Relaxed surfaces of Ti2NO (R-3m)

Miller indices refer to the conventional cell with roughly a = 3.0 Å, c = 14.9 Å. A slab's termination, or an adsorbate's site, needn't be the most stable one. Unless it was free, the lattice is the bulk crystal's, which may come from another functional.

A (10-14) slab with OH added as an adsorbate (1 H, 8 N, 9 O and 16 Ti atoms), relaxed in RPBE with the first 16 atoms held:
34
Lattice="6.086 0 0 0 6.1271 0 0 0 21.3491" pbc="T T F"
N 1.522 4.623 6.02
N 4.565 4.623 6.02
O 1.522 1.573 6.189
O 4.565 1.573 6.189
Ti 0 3.239 6.32
Ti 3.043 3.239 6.32
Ti 0 6.012 6.31
Ti 3.043 6.012 6.31
Ti 1.522 4.682 8.212
Ti 4.565 4.682 8.212
N 0 6.124 8.348
N 3.043 6.124 8.348
Ti 1.522 1.426 8.392
Ti 4.565 1.426 8.392
O 0 3.073 8.393
O 3.043 3.073 8.393
Ti 0.01 0.093 10.45
Ti 3.032 0.088 10.455
N 1.517 1.517 10.494
N 4.569 1.492 10.478
O 1.52 4.56 10.522
O 4.562 4.557 10.471
Ti 3.048 2.928 10.608
Ti 6.082 2.95 10.636
Ti 1.518 1.603 12.53
Ti 4.573 1.595 12.512
Ti 4.575 4.372 12.539
O 3.06 6.074 12.578
O 6.071 6.052 12.575
N 3.041 3.006 12.765
N 6.085 2.995 12.815
Ti 1.507 4.389 12.921
O 1.529 4.75 14.771
H 1.344 4.089 15.453

A (10-14) slab with OH added as an adsorbate (1 H, 8 N, 9 O and 16 Ti atoms), relaxed in RPBE with the first 16 atoms held:
34
Lattice="6.086 0 0 0 6.1271 0 0 0 21.3491" pbc="T T F"
N 1.522 4.623 6.02
N 4.565 4.623 6.02
O 1.522 1.573 6.189
O 4.565 1.573 6.189
Ti 0 3.239 6.32
Ti 3.043 3.239 6.32
Ti 0 6.012 6.31
Ti 3.043 6.012 6.31
Ti 1.522 4.682 8.212
Ti 4.565 4.682 8.212
N 0 6.124 8.348
N 3.043 6.124 8.348
Ti 1.522 1.426 8.392
Ti 4.565 1.426 8.392
O 0 3.073 8.393
O 3.043 3.073 8.393
Ti 0 0.106 10.419
Ti 3.043 0.07 10.472
N 1.51 1.507 10.481
N 4.576 1.507 10.481
O 1.532 4.555 10.534
O 4.554 4.555 10.534
Ti 3.043 2.912 10.609
Ti 0 2.973 10.661
Ti 1.557 1.541 12.512
Ti 4.529 1.541 12.512
O 0 6.045 12.451
O 3.043 0 12.64
N 0 2.788 12.804
N 3.043 3.033 12.787
Ti 1.319 4.323 12.765
Ti 4.767 4.323 12.765
O 0 4.723 14.506
H 0 3.964 15.112

A (10-14) slab (8 N, 8 O and 16 Ti atoms), relaxed in RPBE with the first 16 atoms held:
32
Lattice="6.086 0 0 0 6.1271 0 0 0 21.3491" pbc="T T F"
N 1.522 4.623 6.02
N 4.565 4.623 6.02
O 1.522 1.573 6.189
O 4.565 1.573 6.189
Ti 0 3.239 6.32
Ti 3.043 3.239 6.32
Ti 0 6.012 6.31
Ti 3.043 6.012 6.31
Ti 1.522 4.682 8.212
Ti 4.565 4.682 8.212
N 0 6.124 8.348
N 3.043 6.124 8.348
Ti 1.522 1.426 8.392
Ti 4.565 1.426 8.392
O 0 3.073 8.393
O 3.043 3.073 8.393
Ti 0 0.086 10.454
Ti 3.044 0.089 10.455
N 1.512 1.512 10.501
N 4.573 1.513 10.501
O 1.529 4.566 10.456
O 4.556 4.566 10.455
Ti 3.041 2.937 10.615
Ti 0 2.969 10.648
Ti 1.517 1.623 12.536
Ti 4.571 1.622 12.536
Ti 1.497 4.398 12.528
Ti 4.591 4.397 12.527
O 3.043 6.073 12.647
O 0 6.056 12.671
N 0.001 3.002 12.847
N 3.044 3.022 12.799
